Relaxed structures from a DFT study of the reaction GeH3* → GeH2* + H* (decomposition of an adsorbed fragment; the group's H moves to a surface Si atom that is three or more bonds from its site, and its Ge atom bonds to a surface Ge atom that is two bonds from its site) at the two atoms of one dimer (Si-GeH3 and Si-H) on otherwise clean Si(001)-2×1, with one Ge atom in the nearest like top site that isn't bonded to the site

They can include metastable forms and reference structures, such as a clean host or a free molecule. Learned potentials proposed many of the starting structures, and made any amorphous part.

A slab (Ge2H36Si111), relaxed in r2SCAN+rVV10 with the first 64 atoms held:
149
Lattice="15.3748 0 0 0 15.3748 0 0 0 25" pbc="T T F"
H 1.922 0.789 6
H 5.766 0.789 6
H 9.609 0.789 6
H 13.453 0.789 6
H 1.922 3.055 6
H 5.766 3.055 6
H 9.609 3.055 6
H 13.453 3.055 6
H 1.922 4.633 6
H 5.766 4.633 6
H 9.609 4.633 6
H 13.453 4.633 6
H 1.922 6.899 6
H 5.766 6.899 6
H 9.609 6.899 6
H 13.453 6.899 6
H 1.922 8.476 6
H 5.766 8.476 6
H 9.609 8.476 6
H 13.453 8.476 6
H 1.922 10.742 6
H 5.766 10.742 6
H 9.609 10.742 6
H 13.453 10.742 6
H 1.922 12.32 6
H 5.766 12.32 6
H 9.609 12.32 6
H 13.453 12.32 6
H 1.922 14.586 6
H 5.766 14.586 6
H 9.609 14.586 6
H 13.453 14.586 6
Si 1.922 1.922 6.968
Si 5.766 1.922 6.968
Si 9.609 1.922 6.968
Si 13.453 1.922 6.968
Si 1.922 5.766 6.968
Si 5.766 5.766 6.968
Si 9.609 5.766 6.968
Si 13.453 5.766 6.968
Si 1.922 9.609 6.968
Si 5.766 9.609 6.968
Si 9.609 9.609 6.968
Si 13.453 9.609 6.968
Si 1.922 13.453 6.968
Si 5.766 13.453 6.968
Si 9.609 13.453 6.968
Si 13.453 13.453 6.968
Si 0 1.922 8.327
Si 3.844 1.922 8.327
Si 7.687 1.922 8.327
Si 11.531 1.922 8.327
Si 0 5.766 8.327
Si 3.844 5.766 8.327
Si 7.687 5.766 8.327
Si 11.531 5.766 8.327
Si 0 9.609 8.327
Si 3.844 9.609 8.327
Si 7.687 9.609 8.327
Si 11.531 9.609 8.327
Si 0 13.453 8.327
Si 3.844 13.453 8.327
Si 7.687 13.453 8.327
Si 11.531 13.453 8.327
Si 3.907 -0.001 9.68
Si 7.675 0.002 9.69
Si 11.593 0.001 9.684
Si 15.358 0 9.686
Si 3.865 3.843 9.686
Si 7.628 3.844 9.687
Si 11.547 3.842 9.684
Si 15.316 3.842 9.677
Si 3.906 7.688 9.68
Si 7.661 7.686 9.682
Si 11.587 7.686 9.68
Si 15.359 7.688 9.684
Si 3.864 11.531 9.686
Si 7.629 11.531 9.687
Si 11.546 11.533 9.684
Si 15.314 11.532 9.679
Si 1.953 0 10.94
Si 1.894 3.843 10.937
Si 1.953 7.688 10.941
Si 9.629 7.682 10.935
Si 1.893 11.532 10.939
Si 9.644 0.011 10.955
Si 9.585 3.848 10.95
Si 9.585 11.53 10.953
Si 5.791 -0.001 11.14
Si 13.48 -0.001 11.143
Si 5.74 3.845 11.147
Si 13.429 3.836 11.128
Si 5.786 7.687 11.143
Si 13.476 7.689 11.132
Si 5.739 11.528 11.146
Si 13.426 11.538 11.132
Si 1.92 1.922 12.266
Si 9.603 1.935 12.291
Si 1.922 5.763 12.266
Si 9.567 5.768 12.266
Si 1.922 9.611 12.268
Si 9.577 9.599 12.258
Si 1.919 13.452 12.268
Si 9.608 13.458 12.277
Si 5.761 1.916 12.549
Si 13.454 1.923 12.547
Si 13.465 5.759 12.526
Si 13.462 9.615 12.531
Si 5.772 5.767 12.555
Si 5.771 9.608 12.555
Si 5.76 13.454 12.552
Si 13.449 13.452 12.553
Si 11.427 5.788 13.75
Si 3.733 1.815 13.804
Si 11.437 1.817 13.819
Si 0.105 2.03 13.801
Si 7.778 2.016 13.817
Si 0.105 5.651 13.797
Si 7.8 5.712 13.804
Si 3.739 5.871 13.8
Si 3.739 9.504 13.802
Si 11.421 9.569 13.756
Si 0.104 9.72 13.799
Si 7.808 9.658 13.792
Si 0.103 13.343 13.803
Si 7.786 13.353 13.809
Si 3.731 13.56 13.806
Si 11.424 13.569 13.815
Si 0.982 -0.001 14.537
Si 8.68 0 14.535
Si 2.848 3.845 14.536
Si 0.98 7.686 14.527
Si 2.848 11.53 14.539
Si 10.494 11.562 14.54
Si 10.504 3.808 14.561
Si 8.337 7.686 14.981
Si 10.738 7.676 14.993
Si 8.281 11.511 15.221
Si 3.204 0.001 15.262
Si 10.906 0.004 15.271
Si 0.622 3.842 15.265
Si 3.199 7.686 15.252
Si 0.622 11.53 15.265
Ge 8.225 3.859 15.383
H 11.313 7.676 16.369
Ge 7.547 7.724 17.222
H 6.024 7.841 17.223
H 7.946 6.443 17.948
H 8.138 8.916 17.966

A slab (Ge2H36Si111), relaxed in r2SCAN+rVV10 with the first 64 atoms held:
149
Lattice="15.3748 0 0 0 15.3748 0 0 0 25" pbc="T T F"
H 1.922 0.789 6
H 5.766 0.789 6
H 9.609 0.789 6
H 13.453 0.789 6
H 1.922 3.055 6
H 5.766 3.055 6
H 9.609 3.055 6
H 13.453 3.055 6
H 1.922 4.633 6
H 5.766 4.633 6
H 9.609 4.633 6
H 13.453 4.633 6
H 1.922 6.899 6
H 5.766 6.899 6
H 9.609 6.899 6
H 13.453 6.899 6
H 1.922 8.476 6
H 5.766 8.476 6
H 9.609 8.476 6
H 13.453 8.476 6
H 1.922 10.742 6
H 5.766 10.742 6
H 9.609 10.742 6
H 13.453 10.742 6
H 1.922 12.32 6
H 5.766 12.32 6
H 9.609 12.32 6
H 13.453 12.32 6
H 1.922 14.586 6
H 5.766 14.586 6
H 9.609 14.586 6
H 13.453 14.586 6
Si 1.922 1.922 6.968
Si 5.766 1.922 6.968
Si 9.609 1.922 6.968
Si 13.453 1.922 6.968
Si 1.922 5.766 6.968
Si 5.766 5.766 6.968
Si 9.609 5.766 6.968
Si 13.453 5.766 6.968
Si 1.922 9.609 6.968
Si 5.766 9.609 6.968
Si 9.609 9.609 6.968
Si 13.453 9.609 6.968
Si 1.922 13.453 6.968
Si 5.766 13.453 6.968
Si 9.609 13.453 6.968
Si 13.453 13.453 6.968
Si 0 1.922 8.327
Si 3.844 1.922 8.327
Si 7.687 1.922 8.327
Si 11.531 1.922 8.327
Si 0 5.766 8.327
Si 3.844 5.766 8.327
Si 7.687 5.766 8.327
Si 11.531 5.766 8.327
Si 0 9.609 8.327
Si 3.844 9.609 8.327
Si 7.687 9.609 8.327
Si 11.531 9.609 8.327
Si 0 13.453 8.327
Si 3.844 13.453 8.327
Si 7.687 13.453 8.327
Si 11.531 13.453 8.327
Si 3.859 -0.001 9.685
Si 7.625 0.001 9.683
Si 11.546 0 9.688
Si 15.31 0 9.682
Si 3.904 3.842 9.68
Si 7.674 3.842 9.686
Si 11.589 3.844 9.688
Si 15.354 3.844 9.687
Si 3.858 7.688 9.683
Si 7.632 7.687 9.679
Si 11.56 7.687 9.679
Si 15.312 7.688 9.682
Si 3.903 11.533 9.678
Si 7.673 11.532 9.685
Si 11.591 11.531 9.686
Si 15.353 11.531 9.687
Si 1.89 -0.001 10.941
Si 9.577 0.001 10.948
Si 1.951 3.843 10.939
Si 1.891 7.687 10.941
Si 9.592 7.686 10.928
Si 1.951 11.531 10.938
Si 9.634 3.845 10.956
Si 9.636 11.529 10.952
Si 13.425 -0.001 11.143
Si 5.792 3.836 11.134
Si 13.478 3.847 11.148
Si 5.741 7.688 11.129
Si 13.432 7.689 11.145
Si 5.79 11.538 11.13
Si 13.478 11.528 11.147
Si 5.737 15.373 11.141
Si 1.924 1.922 12.266
Si 9.612 1.92 12.284
Si 1.923 5.764 12.268
Si 9.65 5.774 12.259
Si 1.924 9.61 12.266
Si 9.649 9.599 12.255
Si 1.923 13.451 12.266
Si 9.609 13.454 12.278
Si 5.752 5.764 12.528
Si 5.752 9.615 12.528
Si 5.765 13.451 12.55
Si 5.765 1.918 12.552
Si 13.455 1.92 12.552
Si 13.447 5.769 12.557
Si 13.445 9.609 12.56
Si 13.454 13.453 12.553
Si 7.796 5.833 13.734
Si 7.797 9.575 13.739
Si 0.11 1.815 13.803
Si 7.789 1.778 13.808
Si 3.738 2.027 13.803
Si 11.436 2.029 13.819
Si 3.739 5.656 13.802
Si 11.415 5.714 13.807
Si 0.106 5.871 13.801
Si 0.108 9.501 13.8
Si 3.739 9.72 13.802
Si 11.409 9.663 13.803
Si 3.738 13.345 13.803
Si 11.428 13.358 13.811
Si 0.109 13.557 13.803
Si 7.789 13.562 13.813
Si 10.537 0.006 14.549
Si 0.995 3.845 14.539
Si 2.863 7.688 14.536
Si 0.996 11.527 14.537
Si 8.717 11.559 14.535
Si 2.854 15.373 14.539
Ge 8.707 3.817 14.621
Si 8.457 7.701 15.003
Si 10.863 7.689 14.984
Si 10.927 11.516 15.233
Si 3.223 3.842 15.264
Si 11.003 3.868 15.271
Si 0.639 7.686 15.255
Si 3.222 11.532 15.266
Si 0.63 15.373 15.259
Si 8.309 15.363 15.272
H 11.358 7.692 16.392
H 5.87 7.744 16.885
Ge 7.381 7.687 17.117
H 7.708 6.407 17.88
H 7.793 8.896 17.951

A slab (Ge2H36Si111), relaxed in r2SCAN+rVV10 with the first 64 atoms held:
149
Lattice="15.3748 0 0 0 15.3748 0 0 0 25" pbc="T T F"
H 1.922 0.789 6
H 5.766 0.789 6
H 9.609 0.789 6
H 13.453 0.789 6
H 1.922 3.055 6
H 5.766 3.055 6
H 9.609 3.055 6
H 13.453 3.055 6
H 1.922 4.633 6
H 5.766 4.633 6
H 9.609 4.633 6
H 13.453 4.633 6
H 1.922 6.899 6
H 5.766 6.899 6
H 9.609 6.899 6
H 13.453 6.899 6
H 1.922 8.476 6
H 5.766 8.476 6
H 9.609 8.476 6
H 13.453 8.476 6
H 1.922 10.742 6
H 5.766 10.742 6
H 9.609 10.742 6
H 13.453 10.742 6
H 1.922 12.32 6
H 5.766 12.32 6
H 9.609 12.32 6
H 13.453 12.32 6
H 1.922 14.586 6
H 5.766 14.586 6
H 9.609 14.586 6
H 13.453 14.586 6
Si 1.922 1.922 6.968
Si 5.766 1.922 6.968
Si 9.609 1.922 6.968
Si 13.453 1.922 6.968
Si 1.922 5.766 6.968
Si 5.766 5.766 6.968
Si 9.609 5.766 6.968
Si 13.453 5.766 6.968
Si 1.922 9.609 6.968
Si 5.766 9.609 6.968
Si 9.609 9.609 6.968
Si 13.453 9.609 6.968
Si 1.922 13.453 6.968
Si 5.766 13.453 6.968
Si 9.609 13.453 6.968
Si 13.453 13.453 6.968
Si 0 1.922 8.327
Si 3.844 1.922 8.327
Si 7.687 1.922 8.327
Si 11.531 1.922 8.327
Si 0 5.766 8.327
Si 3.844 5.766 8.327
Si 7.687 5.766 8.327
Si 11.531 5.766 8.327
Si 0 9.609 8.327
Si 3.844 9.609 8.327
Si 7.687 9.609 8.327
Si 11.531 9.609 8.327
Si 0 13.453 8.327
Si 3.844 13.453 8.327
Si 7.687 13.453 8.327
Si 11.531 13.453 8.327
Si 3.907 -0.001 9.681
Si 7.675 0.002 9.69
Si 11.593 0.001 9.684
Si 15.358 0 9.686
Si 3.865 3.843 9.685
Si 7.628 3.844 9.687
Si 11.547 3.842 9.684
Si 15.316 3.842 9.677
Si 3.906 7.688 9.68
Si 7.661 7.686 9.681
Si 11.587 7.686 9.68
Si 15.359 7.688 9.684
Si 3.863 11.531 9.686
Si 7.629 11.53 9.687
Si 11.546 11.533 9.684
Si 15.314 11.532 9.68
Si 1.954 0 10.942
Si 1.894 3.843 10.937
Si 9.585 3.848 10.95
Si 1.953 7.687 10.941
Si 9.629 7.682 10.934
Si 1.893 11.531 10.94
Si 9.645 0.011 10.955
Si 9.585 11.53 10.953
Si 5.791 -0.001 11.14
Si 13.48 -0.001 11.143
Si 5.74 3.845 11.146
Si 13.429 3.837 11.129
Si 5.785 7.687 11.142
Si 13.476 7.688 11.132
Si 5.739 11.529 11.145
Si 13.426 11.537 11.132
Si 1.919 1.924 12.266
Si 9.604 1.935 12.29
Si 1.921 5.764 12.266
Si 9.567 5.768 12.265
Si 1.922 9.609 12.268
Si 9.576 9.599 12.257
Si 1.918 13.452 12.268
Si 9.608 13.458 12.277
Si 5.762 1.916 12.549
Si 13.454 1.924 12.547
Si 13.465 5.759 12.527
Si 13.461 9.614 12.532
Si 5.772 5.767 12.554
Si 5.77 9.608 12.554
Si 5.761 13.454 12.551
Si 13.449 13.451 12.553
Si 3.734 1.816 13.803
Si 11.438 1.818 13.819
Si 0.104 2.032 13.802
Si 7.779 2.016 13.816
Si 0.105 5.65 13.799
Si 7.799 5.712 13.802
Si 11.425 5.789 13.75
Si 3.739 5.873 13.8
Si 3.739 9.502 13.803
Si 11.419 9.569 13.756
Si 0.104 9.718 13.799
Si 7.807 9.658 13.791
Si 0.102 13.344 13.803
Si 7.786 13.353 13.809
Si 3.732 13.559 13.805
Si 11.424 13.569 13.815
Si 0.978 0 14.537
Si 8.682 0 14.535
Si 2.847 3.846 14.535
Si 0.982 7.684 14.527
Si 2.851 11.528 14.539
Si 10.493 11.562 14.539
Si 10.503 3.809 14.562
Si 8.334 7.686 14.98
Si 10.735 7.677 14.994
Si 8.28 11.51 15.221
Si 3.201 0.002 15.256
Si 10.908 0.005 15.271
Si 0.622 3.842 15.27
Si 3.202 7.686 15.256
Si 0.625 11.529 15.261
Ge 8.224 3.859 15.382
H 11.309 7.677 16.371
Ge 7.521 7.718 17.213
H 5.996 7.804 17.192
H 7.936 6.449 17.951
H 8.076 8.927 17.959

A slab (Ge2H36Si111), relaxed in r2SCAN+rVV10 with the first 64 atoms held:
149
Lattice="15.3748 0 0 0 15.3748 0 0 0 25" pbc="T T F"
H 1.922 0.789 6
H 5.766 0.789 6
H 9.609 0.789 6
H 13.453 0.789 6
H 1.922 3.055 6
H 5.766 3.055 6
H 9.609 3.055 6
H 13.453 3.055 6
H 1.922 4.633 6
H 5.766 4.633 6
H 9.609 4.633 6
H 13.453 4.633 6
H 1.922 6.899 6
H 5.766 6.899 6
H 9.609 6.899 6
H 13.453 6.899 6
H 1.922 8.476 6
H 5.766 8.476 6
H 9.609 8.476 6
H 13.453 8.476 6
H 1.922 10.742 6
H 5.766 10.742 6
H 9.609 10.742 6
H 13.453 10.742 6
H 1.922 12.32 6
H 5.766 12.32 6
H 9.609 12.32 6
H 13.453 12.32 6
H 1.922 14.586 6
H 5.766 14.586 6
H 9.609 14.586 6
H 13.453 14.586 6
Si 1.922 1.922 6.968
Si 5.766 1.922 6.968
Si 9.609 1.922 6.968
Si 13.453 1.922 6.968
Si 1.922 5.766 6.968
Si 5.766 5.766 6.968
Si 9.609 5.766 6.968
Si 13.453 5.766 6.968
Si 1.922 9.609 6.968
Si 5.766 9.609 6.968
Si 9.609 9.609 6.968
Si 13.453 9.609 6.968
Si 1.922 13.453 6.968
Si 5.766 13.453 6.968
Si 9.609 13.453 6.968
Si 13.453 13.453 6.968
Si 0 1.922 8.327
Si 3.844 1.922 8.327
Si 7.687 1.922 8.327
Si 11.531 1.922 8.327
Si 0 5.766 8.327
Si 3.844 5.766 8.327
Si 7.687 5.766 8.327
Si 11.531 5.766 8.327
Si 0 9.609 8.327
Si 3.844 9.609 8.327
Si 7.687 9.609 8.327
Si 11.531 9.609 8.327
Si 0 13.453 8.327
Si 3.844 13.453 8.327
Si 7.687 13.453 8.327
Si 11.531 13.453 8.327
Si 3.907 -0.001 9.679
Si 7.676 0.002 9.69
Si 11.593 0.001 9.686
Si 15.357 0 9.687
Si 3.864 3.844 9.685
Si 7.629 3.844 9.686
Si 11.547 3.842 9.685
Si 15.315 3.842 9.678
Si 3.905 7.688 9.68
Si 7.661 7.686 9.681
Si 11.587 7.686 9.68
Si 15.358 7.688 9.685
Si 3.863 11.531 9.685
Si 7.629 11.53 9.687
Si 11.547 11.533 9.685
Si 15.314 11.533 9.68
Si 1.954 0 10.939
Si 1.893 3.844 10.937
Si 1.952 7.688 10.941
Si 9.629 7.682 10.933
Si 1.892 11.53 10.939
Si 9.644 0.011 10.957
Si 9.585 3.849 10.951
Si 9.586 11.53 10.952
Si 5.792 -0.001 11.136
Si 13.479 -0.001 11.146
Si 5.739 3.847 11.143
Si 13.429 3.835 11.132
Si 5.785 7.687 11.141
Si 13.476 7.688 11.134
Si 5.738 11.526 11.142
Si 13.427 11.539 11.136
Si 1.922 1.923 12.265
Si 9.602 1.937 12.291
Si 1.92 5.764 12.266
Si 9.566 5.769 12.266
Si 1.922 9.609 12.269
Si 9.577 9.599 12.255
Si 1.921 13.452 12.265
Si 9.605 13.456 12.279
Si 5.761 1.918 12.541
Si 13.465 5.759 12.53
Si 13.462 9.615 12.535
Si 5.76 13.452 12.544
Si 13.454 1.922 12.554
Si 5.771 5.768 12.552
Si 5.77 9.607 12.552
Si 13.449 13.453 12.56
Si 3.738 1.816 13.799
Si 11.433 1.818 13.823
Si 0.111 2.028 13.804
Si 7.773 2.02 13.811
Si 0.106 5.65 13.801
Si 7.796 5.714 13.802
Si 11.424 5.789 13.751
Si 3.738 5.874 13.798
Si 3.74 9.5 13.802
Si 11.417 9.569 13.756
Si 0.106 9.72 13.803
Si 7.807 9.657 13.787
Si 0.109 13.346 13.805
Si 7.78 13.346 13.806
Si 3.736 13.559 13.8
Si 11.419 13.568 13.821
Si 1.003 -0.001 14.534
Si 8.656 -0.001 14.535
Si 2.852 3.845 14.535
Si 0.983 7.685 14.529
Si 2.855 11.529 14.537
Si 10.486 11.561 14.539
Si 10.496 3.809 14.56
Si 8.332 7.688 14.98
Si 10.733 7.676 14.994
Si 8.273 11.506 15.225
Si 3.226 0.001 15.26
Si 10.881 0.006 15.265
Si 0.627 3.84 15.27
Si 3.203 7.686 15.256
Si 0.63 11.532 15.265
Ge 8.217 3.86 15.38
H 11.305 7.677 16.372
Ge 7.526 7.754 17.216
H 6.025 8.034 17.202
H 7.774 6.423 17.918
H 8.23 8.86 17.994

A slab (Ge2H36Si111), relaxed in r2SCAN+rVV10 with the first 64 atoms held:
149
Lattice="15.3748 0 0 0 15.3748 0 0 0 25" pbc="T T F"
H 1.922 0.789 6
H 5.766 0.789 6
H 9.609 0.789 6
H 13.453 0.789 6
H 1.922 3.055 6
H 5.766 3.055 6
H 9.609 3.055 6
H 13.453 3.055 6
H 1.922 4.633 6
H 5.766 4.633 6
H 9.609 4.633 6
H 13.453 4.633 6
H 1.922 6.899 6
H 5.766 6.899 6
H 9.609 6.899 6
H 13.453 6.899 6
H 1.922 8.476 6
H 5.766 8.476 6
H 9.609 8.476 6
H 13.453 8.476 6
H 1.922 10.742 6
H 5.766 10.742 6
H 9.609 10.742 6
H 13.453 10.742 6
H 1.922 12.32 6
H 5.766 12.32 6
H 9.609 12.32 6
H 13.453 12.32 6
H 1.922 14.586 6
H 5.766 14.586 6
H 9.609 14.586 6
H 13.453 14.586 6
Si 1.922 1.922 6.968
Si 5.766 1.922 6.968
Si 9.609 1.922 6.968
Si 13.453 1.922 6.968
Si 1.922 5.766 6.968
Si 5.766 5.766 6.968
Si 9.609 5.766 6.968
Si 13.453 5.766 6.968
Si 1.922 9.609 6.968
Si 5.766 9.609 6.968
Si 9.609 9.609 6.968
Si 13.453 9.609 6.968
Si 1.922 13.453 6.968
Si 5.766 13.453 6.968
Si 9.609 13.453 6.968
Si 13.453 13.453 6.968
Si 0 1.922 8.327
Si 3.844 1.922 8.327
Si 7.687 1.922 8.327
Si 11.531 1.922 8.327
Si 0 5.766 8.327
Si 3.844 5.766 8.327
Si 7.687 5.766 8.327
Si 11.531 5.766 8.327
Si 0 9.609 8.327
Si 3.844 9.609 8.327
Si 7.687 9.609 8.327
Si 11.531 9.609 8.327
Si 0 13.453 8.327
Si 3.844 13.453 8.327
Si 7.687 13.453 8.327
Si 11.531 13.453 8.327
Si 3.901 -0.001 9.683
Si 15.353 0.001 9.685
Si 3.862 3.846 9.696
Si 7.629 3.845 9.692
Si 11.534 3.849 9.703
Si 15.326 3.845 9.691
Si 3.878 7.679 9.67
Si 7.654 7.681 9.673
Si 11.602 7.674 9.666
Si 15.356 7.685 9.673
Si 3.854 11.538 9.674
Si 7.638 11.537 9.674
Si 11.584 11.546 9.663
Si 15.341 11.535 9.684
Si 7.672 15.369 9.705
Si 11.565 15.366 9.709
Si 1.946 0.003 10.942
Si 9.64 7.63 10.898
Si 1.931 7.685 10.945
Si 9.621 11.559 10.898
Si 1.901 3.848 10.973
Si 9.566 3.864 10.989
Si 1.911 11.529 10.971
Si 9.618 15.355 11.023
Si 13.47 0.006 11.142
Si 13.428 3.846 11.138
Si 5.759 7.661 11.104
Si 13.482 7.68 11.122
Si 13.452 11.546 11.127
Si 5.736 11.554 11.104
Si 5.786 0.003 11.151
Si 5.747 3.849 11.155
Si 9.694 9.597 12.093
Si 1.921 1.915 12.279
Si 9.578 1.935 12.316
Si 1.882 5.782 12.284
Si 9.536 5.792 12.339
Si 1.91 9.592 12.277
Si 1.924 13.464 12.272
Si 5.729 9.609 12.436
Si 9.579 13.383 12.361
Si 13.453 1.927 12.547
Si 13.467 5.769 12.538
Si 13.523 9.613 12.497
Si 13.467 13.46 12.548
Si 5.747 1.923 12.563
Si 5.777 5.775 12.568
Si 5.732 13.448 12.559
Si 7.842 9.6 13.448
Si 11.472 9.573 13.651
Si 3.725 1.8 13.823
Si 11.428 1.868 13.811
Si 0.099 2.012 13.802
Si 7.754 2.043 13.841
Si 0.099 5.743 13.81
Si 3.728 5.808 13.762
Si 11.43 5.826 13.773
Si 0.129 9.64 13.798
Si 3.755 9.571 13.763
Si 0.112 13.363 13.802
Si 3.718 13.582 13.82
Si 11.454 13.555 13.837
Si 7.761 5.779 13.916
Si 7.717 13.352 13.885
Si 0.997 0.003 14.547
Si 2.817 3.814 14.528
Si 2.829 11.563 14.525
Si 8.638 0.018 14.567
Si 10.5 3.858 14.586
Si 10.703 11.517 14.629
Si 8.36 7.878 14.946
Si 0.644 7.693 14.981
Si 3.026 7.69 15.003
Si 10.756 7.756 14.962
Si 8.367 11.316 14.968
Si 10.866 0.026 15.2
Si 0.604 3.861 15.188
Si 0.615 11.512 15.195
Si 3.217 0.004 15.301
Ge 8.225 3.876 15.425
H 11.316 7.806 16.344
H 3.634 7.693 16.365
Ge 7.702 9.584 16.596
H 6.168 9.65 16.672
H 8.26 9.61 18.026

A slab (Ge2H36Si111), relaxed in r2SCAN+rVV10 with the first 64 atoms held:
149
Lattice="15.3748 0 0 0 15.3748 0 0 0 25" pbc="T T F"
H 1.922 0.789 6
H 5.766 0.789 6
H 9.609 0.789 6
H 13.453 0.789 6
H 1.922 3.055 6
H 5.766 3.055 6
H 9.609 3.055 6
H 13.453 3.055 6
H 1.922 4.633 6
H 5.766 4.633 6
H 9.609 4.633 6
H 13.453 4.633 6
H 1.922 6.899 6
H 5.766 6.899 6
H 9.609 6.899 6
H 13.453 6.899 6
H 1.922 8.476 6
H 5.766 8.476 6
H 9.609 8.476 6
H 13.453 8.476 6
H 1.922 10.742 6
H 5.766 10.742 6
H 9.609 10.742 6
H 13.453 10.742 6
H 1.922 12.32 6
H 5.766 12.32 6
H 9.609 12.32 6
H 13.453 12.32 6
H 1.922 14.586 6
H 5.766 14.586 6
H 9.609 14.586 6
H 13.453 14.586 6
Si 1.922 1.922 6.968
Si 5.766 1.922 6.968
Si 9.609 1.922 6.968
Si 13.453 1.922 6.968
Si 1.922 5.766 6.968
Si 5.766 5.766 6.968
Si 9.609 5.766 6.968
Si 13.453 5.766 6.968
Si 1.922 9.609 6.968
Si 5.766 9.609 6.968
Si 9.609 9.609 6.968
Si 13.453 9.609 6.968
Si 1.922 13.453 6.968
Si 5.766 13.453 6.968
Si 9.609 13.453 6.968
Si 13.453 13.453 6.968
Si 0 1.922 8.327
Si 3.844 1.922 8.327
Si 7.687 1.922 8.327
Si 11.531 1.922 8.327
Si 0 5.766 8.327
Si 3.844 5.766 8.327
Si 7.687 5.766 8.327
Si 11.531 5.766 8.327
Si 0 9.609 8.327
Si 3.844 9.609 8.327
Si 7.687 9.609 8.327
Si 11.531 9.609 8.327
Si 0 13.453 8.327
Si 3.844 13.453 8.327
Si 7.687 13.453 8.327
Si 11.531 13.453 8.327
Si 3.895 0.002 9.683
Si 7.652 0.004 9.688
Si 11.548 0.006 9.709
Si 15.337 -0.001 9.693
Si 3.873 3.836 9.682
Si 7.646 3.839 9.683
Si 11.585 3.832 9.661
Si 15.335 3.842 9.672
Si 3.887 7.694 9.664
Si 7.656 7.689 9.669
Si 11.595 7.702 9.672
Si 15.35 7.691 9.688
Si 3.875 11.529 9.699
Si 7.649 11.529 9.702
Si 11.547 11.523 9.696
Si 15.315 11.53 9.68
Si 1.938 -0.001 10.94
Si 1.907 3.843 10.94
Si 9.633 3.813 10.906
Si 1.946 7.69 10.939
Si 9.628 7.719 10.902
Si 1.894 11.532 10.941
Si 9.582 0.026 10.997
Si 9.597 11.507 10.995
Si 5.776 0.007 11.147
Si 5.751 3.82 11.135
Si 13.456 3.842 11.117
Si 5.765 7.701 11.101
Si 13.472 7.702 11.145
Si 13.434 11.525 11.142
Si 5.763 11.528 11.167
Si 13.448 15.371 11.155
Si 9.715 5.767 12.12
Si 1.917 1.922 12.266
Si 9.549 1.965 12.333
Si 1.945 5.767 12.265
Si 1.911 9.609 12.269
Si 9.593 9.568 12.33
Si 1.914 13.453 12.269
Si 9.592 13.453 12.296
Si 13.456 1.934 12.541
Si 5.749 5.775 12.467
Si 13.491 5.761 12.517
Si 5.774 1.917 12.586
Si 5.757 9.586 12.562
Si 13.427 9.616 12.573
Si 13.44 13.441 12.56
Si 5.76 13.464 12.563
Si 7.869 5.775 13.473
Si 11.448 5.769 13.706
Si 3.73 1.808 13.801
Si 0.104 2.038 13.803
Si 11.425 1.986 13.793
Si 0.126 5.659 13.79
Si 3.765 5.874 13.799
Si 3.726 9.495 13.801
Si 11.387 9.642 13.836
Si 0.095 9.719 13.807
Si 0.097 13.342 13.805
Si 11.413 13.343 13.825
Si 3.728 13.565 13.806
Si 7.78 13.553 13.83
Si 7.775 1.903 13.911
Si 7.751 9.49 13.884
Si 0.974 0.001 14.536
Si 2.868 3.847 14.53
Si 0.993 7.691 14.533
Si 2.855 11.53 14.538
Si 8.674 11.526 14.579
Si 10.504 15.362 14.559
Si 10.796 3.915 14.987
Ge 8.354 4.02 15.025
Si 8.431 7.472 14.987
Si 10.83 7.647 14.974
Si 10.889 11.506 15.235
Si 3.196 0.002 15.265
Si 8.299 0.009 15.257
Si 0.643 3.852 15.258
Si 3.219 7.682 15.262
Si 0.632 11.53 15.262
H 11.371 3.94 16.364
H 11.359 7.573 16.369
H 6.104 5.847 16.649
Ge 7.641 5.828 16.631
H 8.145 5.842 18.082
